Relaxed point defects in GeSi (F-43m)

Each is one defect in a periodic cell, named by the atoms that it adds and removes. Nearby atoms may have rearranged, and its site needn't be the most stable one. Unless it was free, the lattice is the bulk crystal's, which may come from another functional.

One interstitial N atom (Ge32NSi32, net moment 1 μB), relaxed in r2SCAN with the lattice free:
65
Lattice="-0.002 0.0511 -11.0491 11.2314 0.0021 0.0021 -0.0019 -11.0491 0.0512" pbc="T T T"
Ge 8.329 -2.767 -11.032
Ge 2.889 -2.722 -11.008
Si 1.629 -9.789 -9.823
Si 9.865 -6.877 -9.667
Si 1.422 -4.079 -9.668
Si 7.008 -9.598 -9.632
Si 4.227 -6.832 -9.646
Si 6.996 -4.152 -9.642
Si 4.293 -1.354 -9.63
Si 9.635 -1.429 -9.563
Ge 0.057 -8.401 -8.435
Ge 5.616 -8.219 -8.253
Ge 2.804 -5.475 -8.273
Ge 8.46 -5.495 -8.276
Ge 0.013 -2.701 -8.292
Ge 2.882 0.027 -8.272
Ge 8.351 -10.983 -8.185
Ge 5.656 -2.746 -8.242
Si 1.399 -6.928 -6.962
Si 4.227 -9.612 -6.866
Si 9.865 -9.633 -6.911
Si 7.044 -6.854 -6.888
Si 4.21 -4.105 -6.883
Si 9.85 -4.095 -6.897
Si 1.424 -1.324 -6.915
Si 7.023 -1.349 -6.852
Ge 0.009 -11.006 -5.486
Ge 5.591 -11.009 -5.494
Ge 2.804 -8.239 -5.509
Ge 8.46 -8.242 -5.529
Ge 0.024 -5.494 -5.527
Ge 5.633 -5.478 -5.511
Ge 2.797 -2.726 -5.516
Ge 8.473 -2.712 -5.487
Si 6.996 -9.608 -4.185
Si 4.226 -1.352 -4.163
Si 1.422 -9.634 -4.113
Si 9.85 -6.863 -4.129
Si 4.21 -6.849 -4.139
Si 1.387 -4.054 -4.088
Si 7.048 -4.102 -4.135
Si 9.864 -1.311 -4.098
Ge 2.889 -10.975 -2.755
Ge 8.329 -10.998 -2.8
Ge 5.656 -8.208 -2.779
Ge 2.797 -5.482 -2.76
Ge 5.619 -2.737 -2.771
Ge 0.013 -8.258 -2.735
Ge 8.473 -5.453 -2.746
Ge 0.069 -2.546 -2.579
Si 9.635 -9.529 -1.463
Si 4.293 -9.596 -1.387
Si 1.424 -6.881 -1.358
Si 7.023 -6.818 -1.383
Si 4.226 -4.129 -1.386
Si 7.013 -1.358 -1.392
Si 9.864 -4.064 -1.345
Si 1.662 -1.145 -1.178
Ge 10.53 -0.225 -0.259
Ge 5.618 -11.029 0.037
Ge 2.882 -8.239 -0.007
Ge 8.353 -8.203 0.032
Ge 0.011 -5.504 0.009
Ge 5.593 -5.512 0.006
N 1.133 -11.015 0.051
